Relaxed surfaces of Bi2InO6 (P321)

Miller indices refer to the conventional cell with roughly a = 9.5 Å, c = 4.9 Å. A slab's termination, or an adsorbate's site, needn't be the most stable one. Unless it was free, the lattice is the bulk crystal's, which may come from another functional.

A (01-11) slab (12 Bi, 6 In and 36 O atoms), relaxed in RPBE with the first 21 atoms held:
54
Lattice="9.6104 0 0 -4.8052 9.6922 0 0 0 22.327" pbc="T T F"
O 7.958 1.229 9.381
O 1.549 1.075 9.473
In 0 2.545 9.959
Bi 6.15 2.545 9.959
O 1.549 4.016 10.445
O -1.652 3.862 10.537
O 4.58 4.004 10.614
In 4.805 6.186 10.646
O 1.721 8.554 10.632
O 4.821 8.388 10.675
Bi -1.467 6 10.79
O -1.496 8.219 10.832
Bi -3.075 9.664 11.495
O 0.103 1.558 11.912
O 3.172 1.653 12.073
O 6.422 1.676 12.059
Bi 2.934 3.818 12.092
O 3.172 5.983 12.11
O 6.422 5.959 12.124
O 0.103 6.077 12.272
Bi 1.73 7.664 12.688
O 4.655 3.527 7.147
Bi -3.218 7.346 7.429
O 5.836 3.591 7.626
O 4.893 8.787 7.586
O -1.67 8.809 7.712
O 1.671 8.619 7.846
Bi 2.815 1.314 7.851
O 0.774 3.274 7.985
Bi 1.628 5.148 8.544
O 3.503 6.571 9.002
O 4.548 1.119 9.119
O -0.106 6.345 9.144
Bi 3.334 8.766 9.065
In 0.029 8.623 9.215
O -3.077 6.225 9.273
O 0.073 9.016 13.002
O 3.249 8.928 13.336
Bi 8.152 1.616 13.51
O -2.875 8.668 13.51
O 4.525 3.64 13.572
In 4.804 1.485 13.652
O 1.681 3.723 13.737
O -1.451 3.73 13.872
In 0.169 5.033 14.179
Bi 6.117 5.1 14.192
O 1.058 7.016 14.641
Bi -1.008 8.232 14.618
In 4.877 8.581 14.682
O 6.551 1.527 14.814
O -0.081 0.914 14.946
O -1.558 6.267 15.04
O 4.954 6.629 15.148
O 3.853 0.371 15.44

A (01-11) slab (12 Bi, 6 In and 36 O atoms), relaxed in RPBE with the first 28 atoms held:
54
Lattice="9.6104 0 0 -4.8052 9.6922 0 0 0 22.327" pbc="T T F"
O 4.655 3.527 5.897
Bi -3.218 7.346 6.179
O 4.893 8.787 6.336
O 5.836 3.591 6.376
O -1.67 8.809 6.462
Bi 2.815 1.314 6.601
O 1.671 8.619 6.596
O 0.774 3.274 6.735
Bi 1.628 5.148 7.294
O 3.503 6.571 7.752
Bi 3.334 8.766 7.815
O 4.548 1.119 7.869
O -0.106 6.345 7.894
O -3.077 6.225 8.023
In 0.029 8.623 7.965
O 7.958 1.229 8.131
O 1.549 1.075 8.223
In 0 2.545 8.709
Bi 6.15 2.545 8.709
O 1.549 4.016 9.195
O -1.652 3.862 9.287
O 4.58 4.004 9.364
In 4.805 6.186 9.396
O 4.821 8.388 9.425
O 1.721 8.554 9.382
Bi -1.467 6 9.54
O -1.496 8.219 9.582
Bi -3.075 9.664 10.245
O 0.108 1.534 10.68
O 6.415 1.823 10.721
O 3.142 1.639 10.902
Bi 2.908 3.823 10.913
O 6.433 5.952 10.896
O 3.174 6.065 10.909
O 0.095 6.156 10.956
Bi 1.778 7.704 11.318
O 0.113 9.068 11.683
O 3.26 8.982 12.037
O -2.865 8.681 12.247
Bi 8.184 1.655 12.257
O 4.511 3.671 12.345
In 4.828 1.511 12.363
O 1.64 3.75 12.525
O -1.43 3.77 12.589
In 0.159 5.112 12.889
Bi 6.127 5.122 12.967
O 1.083 7.075 13.3
Bi -0.955 8.267 13.302
In 4.871 8.607 13.413
O 6.564 1.586 13.519
O -0.083 0.935 13.71
O -1.53 6.318 13.772
O 4.959 6.661 13.89
O 3.904 0.384 14.158

A (01-11) slab with O added as an adsorbate (12 Bi, 6 In and 37 O atoms), relaxed in RPBE with the first 28 atoms held:
55
Lattice="9.6104 0 0 -4.8052 9.6922 0 0 0 22.327" pbc="T T F"
O 4.655 3.527 5.897
Bi -3.218 7.346 6.179
O 4.893 8.787 6.336
O 5.836 3.591 6.376
O -1.67 8.809 6.462
Bi 2.815 1.314 6.601
O 1.671 8.619 6.596
O 0.774 3.274 6.735
Bi 1.628 5.148 7.294
O 3.503 6.571 7.752
Bi 3.334 8.766 7.815
O 4.548 1.119 7.869
O -0.106 6.345 7.894
O -3.077 6.225 8.023
In 0.029 8.623 7.965
O 7.958 1.229 8.131
O 1.549 1.075 8.223
In 0 2.545 8.709
Bi 6.15 2.545 8.709
O 1.549 4.016 9.195
O -1.652 3.862 9.287
O 4.58 4.004 9.364
In 4.805 6.186 9.396
O 4.821 8.388 9.425
O 1.721 8.554 9.382
Bi -1.467 6 9.54
O -1.496 8.219 9.582
Bi -3.075 9.664 10.245
O 0.061 1.544 10.651
O 6.374 1.771 10.724
O 3.159 1.66 10.877
Bi 2.907 3.861 10.889
O 6.463 5.884 10.897
O 3.2 6.089 10.868
O 0.164 6.184 10.896
Bi 1.741 7.733 11.371
O 0.048 8.995 12.037
Bi 8.128 1.801 12.111
O -1.333 3.947 12.216
O 3.165 9.169 12.157
O 4.488 3.701 12.301
In 4.742 1.508 12.423
O -3.082 8.713 12.384
O 1.591 3.667 12.451
Bi 6.364 4.702 12.898
In 0.319 5.227 12.866
O 1.615 6.876 13.255
O 6.495 2.33 13.4
In 4.754 9.011 13.548
Bi -1.332 8.417 13.626
O -0.293 1.338 13.758
O -1.333 6.295 13.75
O 3.809 0.665 14.2
O 5.495 7.709 15.105
O -2.9 8.203 15.452

A (01-11) slab with O added as an adsorbate (12 Bi, 6 In and 37 O atoms), relaxed in RPBE with the first 28 atoms held:
55
Lattice="9.6104 0 0 -4.8052 9.6922 0 0 0 22.327" pbc="T T F"
O 4.655 3.527 5.897
Bi -3.218 7.346 6.179
O 4.893 8.787 6.336
O 5.836 3.591 6.376
O -1.67 8.809 6.462
Bi 2.815 1.314 6.601
O 1.671 8.619 6.596
O 0.774 3.274 6.735
Bi 1.628 5.148 7.294
O 3.503 6.571 7.752
Bi 3.334 8.766 7.815
O 4.548 1.119 7.869
O -0.106 6.345 7.894
O -3.077 6.225 8.023
In 0.029 8.623 7.965
O 7.958 1.229 8.131
O 1.549 1.075 8.223
In 0 2.545 8.709
Bi 6.15 2.545 8.709
O 1.549 4.016 9.195
O -1.652 3.862 9.287
O 4.58 4.004 9.364
In 4.805 6.186 9.396
O 4.821 8.388 9.425
O 1.721 8.554 9.382
Bi -1.467 6 9.54
O -1.496 8.219 9.582
Bi -3.075 9.664 10.245
O 0.139 1.523 10.667
O 3.111 1.68 10.802
O 6.513 1.751 10.839
Bi 2.881 3.884 10.888
O 6.436 5.997 10.907
O 0.114 6.125 10.935
O 3.155 6.106 10.924
Bi 1.694 7.712 11.355
O 0.11 9.12 11.979
In 4.799 1.575 12.113
O 3.196 8.997 12.116
Bi 8.292 1.604 12.189
O 4.479 3.682 12.277
O -2.818 8.873 12.384
O 1.585 3.688 12.479
O -1.483 3.647 12.624
In 0.13 5.054 12.866
Bi 6.154 5.147 12.988
O 1.082 7 13.32
In 4.891 8.592 13.406
Bi -0.965 8.228 13.642
O -1.523 6.143 13.664
O -0.239 0.902 13.853
O 6.272 2.076 13.976
O 5.034 6.685 13.993
O 4.264 1.116 14.363
O 5.497 1.456 14.908

A (01-11) slab (12 Bi, 6 In and 36 O atoms), relaxed in RPBE with the first 29 atoms held:
54
Lattice="9.6104 0 0 -4.8052 9.6922 0 0 0 22.327" pbc="T T F"
O 3.853 0.371 5.637
O 4.954 6.629 5.929
O -1.558 6.267 6.037
O -0.081 0.914 6.131
O 6.551 1.527 6.263
O 1.058 7.016 6.436
In 4.877 8.581 6.395
Bi -1.008 8.232 6.459
In 0.169 5.033 6.898
Bi 6.117 5.1 6.885
O -1.451 3.73 7.205
O 1.681 3.723 7.34
In 4.804 1.485 7.425
O 4.525 3.64 7.505
Bi 8.152 1.616 7.567
O -2.875 8.668 7.567
O 3.249 8.928 7.741
O 0.073 9.016 8.075
Bi 1.73 7.664 8.389
O 0.103 6.077 8.805
O 3.172 1.653 9.004
O 6.422 1.676 9.018
Bi 2.934 3.818 8.985
O 3.172 5.983 8.967
O 6.422 5.959 8.953
O 0.103 1.558 9.165
Bi -3.075 9.664 9.582
O -1.496 8.219 10.245
Bi -1.467 6 10.287
In 4.804 6.186 10.402
O 1.737 8.382 10.416
O 4.871 8.4 10.37
O 4.504 3.991 10.491
O 1.531 4.096 10.624
O -1.595 3.891 10.723
Bi 6.152 2.453 11.006
In 0.046 2.515 11.224
O 1.588 0.976 11.476
O 7.981 1.218 11.79
O -3.085 6.238 11.783
O 4.569 1.073 11.883
In 0.031 8.585 11.862
O -0.116 6.336 11.952
Bi 3.37 8.75 12.006
O 3.542 6.55 12.084
Bi 1.688 5.18 12.516
O 1.083 3.123 13.098
Bi 2.823 1.333 13.159
O 1.694 8.579 13.198
O 5.794 3.541 13.426
O -1.661 8.786 13.357
O 4.921 8.788 13.472
Bi -3.194 7.329 13.638
O 4.624 3.454 13.919

A (01-11) slab with CO added as an adsorbate (12 Bi, 1 C, 6 In and 37 O atoms), relaxed in RPBE with the first 28 atoms held:
56
Lattice="9.6104 0 0 -4.8052 9.6922 0 0 0 22.327" pbc="T T F"
O 4.655 3.527 5.897
Bi -3.218 7.346 6.179
O 4.893 8.787 6.336
O 5.836 3.591 6.376
O -1.67 8.809 6.462
Bi 2.815 1.314 6.601
O 1.671 8.619 6.596
O 0.774 3.274 6.735
Bi 1.628 5.148 7.294
O 3.503 6.571 7.752
Bi 3.334 8.766 7.815
O 4.548 1.119 7.869
O -0.106 6.345 7.894
O -3.077 6.225 8.023
In 0.029 8.623 7.965
O 7.958 1.229 8.131
O 1.549 1.075 8.223
In 0 2.545 8.709
Bi 6.15 2.545 8.709
O 1.549 4.016 9.195
O -1.652 3.862 9.287
O 4.58 4.004 9.364
In 4.805 6.186 9.396
O 4.821 8.388 9.425
O 1.721 8.554 9.382
Bi -1.467 6 9.54
O -1.496 8.219 9.582
Bi -3.075 9.664 10.245
O 0.104 1.529 10.679
O 6.41 1.822 10.723
O 3.143 1.637 10.898
Bi 2.908 3.822 10.906
O 6.428 5.956 10.893
O 3.172 6.064 10.907
O 0.078 6.153 10.983
Bi 1.764 7.693 11.317
O 0.107 9.072 11.68
O 3.244 8.981 12.034
Bi 8.173 1.658 12.248
O -2.875 8.684 12.245
O 4.504 3.671 12.347
In 4.825 1.511 12.364
O 1.637 3.755 12.505
O -1.44 3.774 12.572
In 0.155 5.102 12.956
Bi 6.123 5.127 12.958
O 1.07 7.087 13.31
Bi -0.961 8.269 13.296
In 4.859 8.608 13.402
O 6.56 1.588 13.522
O -0.095 0.938 13.71
O -1.551 6.333 13.786
O 4.942 6.665 13.891
O 3.892 0.386 14.157
C 0.846 4.085 15.396
O 1.292 3.554 16.294

A (01-11) slab with CO added as an adsorbate (12 Bi, 1 C, 6 In and 37 O atoms), relaxed in RPBE with the first 28 atoms held:
56
Lattice="9.6104 0 0 -4.8052 9.6922 0 0 0 22.327" pbc="T T F"
O 4.655 3.527 5.897
Bi -3.218 7.346 6.179
O 4.893 8.787 6.336
O 5.836 3.591 6.376
O -1.67 8.809 6.462
Bi 2.815 1.314 6.601
O 1.671 8.619 6.596
O 0.774 3.274 6.735
Bi 1.628 5.148 7.294
O 3.503 6.571 7.752
Bi 3.334 8.766 7.815
O 4.548 1.119 7.869
O -0.106 6.345 7.894
O -3.077 6.225 8.023
In 0.029 8.623 7.965
O 7.958 1.229 8.131
O 1.549 1.075 8.223
In 0 2.545 8.709
Bi 6.15 2.545 8.709
O 1.549 4.016 9.195
O -1.652 3.862 9.287
O 4.58 4.004 9.364
In 4.805 6.186 9.396
O 4.821 8.388 9.425
O 1.721 8.554 9.382
Bi -1.467 6 9.54
O -1.496 8.219 9.582
Bi -3.075 9.664 10.245
O 0.107 1.537 10.677
O 6.413 1.82 10.72
O 3.141 1.641 10.909
Bi 2.907 3.823 10.913
O 6.433 5.955 10.894
O 3.172 6.064 10.903
O 0.093 6.163 10.957
Bi 1.79 7.71 11.323
O 0.119 9.073 11.683
O 3.268 8.984 12.058
Bi 8.181 1.657 12.248
O 4.511 3.671 12.346
O -2.86 8.683 12.259
In 4.829 1.512 12.367
O 1.644 3.757 12.531
O -1.433 3.773 12.576
In 0.154 5.113 12.882
Bi 6.119 5.126 12.961
O 1.082 7.075 13.3
Bi -0.95 8.263 13.296
O 6.565 1.591 13.52
In 4.893 8.621 13.45
O -0.083 0.958 13.702
O -1.531 6.319 13.779
O 4.923 6.651 13.852
O 3.912 0.374 14.17
C -3.87 9.397 16.247
O 1.075 0.311 17.199

A (01-11) slab with CO added as an adsorbate (12 Bi, 1 C, 6 In and 37 O atoms), relaxed in RPBE with the first 28 atoms held:
56
Lattice="9.6104 0 0 -4.8052 9.6922 0 0 0 22.327" pbc="T T F"
O 4.655 3.527 5.897
Bi -3.218 7.346 6.179
O 4.893 8.787 6.336
O 5.836 3.591 6.376
O -1.67 8.809 6.462
Bi 2.815 1.314 6.601
O 1.671 8.619 6.596
O 0.774 3.274 6.735
Bi 1.628 5.148 7.294
O 3.503 6.571 7.752
Bi 3.334 8.766 7.815
O 4.548 1.119 7.869
O -0.106 6.345 7.894
O -3.077 6.225 8.023
In 0.029 8.623 7.965
O 7.958 1.229 8.131
O 1.549 1.075 8.223
In 0 2.545 8.709
Bi 6.15 2.545 8.709
O 1.549 4.016 9.195
O -1.652 3.862 9.287
O 4.58 4.004 9.364
In 4.805 6.186 9.396
O 4.821 8.388 9.425
O 1.721 8.554 9.382
Bi -1.467 6 9.54
O -1.496 8.219 9.582
Bi -3.075 9.664 10.245
O 0.081 1.486 10.642
O 6.385 1.731 10.737
O 3.144 1.563 10.85
Bi 2.914 3.851 10.866
O 6.458 5.854 10.899
O 3.204 6.064 10.855
O 0.141 6.167 10.924
Bi 1.731 7.709 11.41
Bi 8.105 1.739 12.127
O 0.021 8.917 12.123
O -3.155 8.741 12.157
O 4.468 3.59 12.287
O -1.347 3.898 12.255
O 3.171 9.141 12.263
O 1.577 3.614 12.384
In 4.713 1.397 12.453
Bi 6.329 4.634 12.881
In 0.321 5.179 12.909
O 1.693 6.765 13.251
O 6.455 2.257 13.419
Bi -1.579 8.344 13.625
In 4.832 9.039 13.624
O -0.29 1.368 13.77
O -1.325 6.299 13.792
O 3.641 0.562 14.199
O -3.406 8.027 14.742
C 0.743 3.978 15.365
O 1.095 3.453 16.307

A (01-11) slab with CO added as an adsorbate (12 Bi, 1 C, 6 In and 37 O atoms), relaxed in RPBE with the first 28 atoms held:
56
Lattice="9.6104 0 0 -4.8052 9.6922 0 0 0 22.327" pbc="T T F"
O 4.655 3.527 5.897
Bi -3.218 7.346 6.179
O 4.893 8.787 6.336
O 5.836 3.591 6.376
O -1.67 8.809 6.462
Bi 2.815 1.314 6.601
O 1.671 8.619 6.596
O 0.774 3.274 6.735
Bi 1.628 5.148 7.294
O 3.503 6.571 7.752
Bi 3.334 8.766 7.815
O 4.548 1.119 7.869
O -0.106 6.345 7.894
O -3.077 6.225 8.023
In 0.029 8.623 7.965
O 7.958 1.229 8.131
O 1.549 1.075 8.223
In 0 2.545 8.709
Bi 6.15 2.545 8.709
O 1.549 4.016 9.195
O -1.652 3.862 9.287
O 4.58 4.004 9.364
In 4.805 6.186 9.396
O 4.821 8.388 9.425
O 1.721 8.554 9.382
Bi -1.467 6 9.54
O -1.496 8.219 9.582
Bi -3.075 9.664 10.245
O 0.126 1.488 10.621
O 3.161 1.584 10.723
O 6.443 1.644 10.83
Bi 2.939 3.835 10.875
O 6.457 5.966 10.893
O 0.151 6.092 10.918
O 3.18 6.075 10.914
Bi 1.72 7.658 11.335
O -2.997 8.867 12.115
O 3.187 8.984 12.106
In 4.716 1.458 12.196
Bi 8.21 1.558 12.157
O 0.159 8.92 12.222
O 4.516 3.6 12.258
O 1.62 3.562 12.422
O -1.492 3.604 12.481
In 0.156 4.917 12.792
Bi 6.242 5.211 13.019
O 1.378 6.742 13.337
In 4.923 8.652 13.375
O -0.186 0.976 13.738
O -1.356 6.087 13.712
O 6.454 1.692 13.763
O 5.191 6.783 14.017
Bi -0.244 7.96 14.152
O 4.469 0.884 14.355
C 5.795 0.818 14.528
O 1.522 9.63 15.244
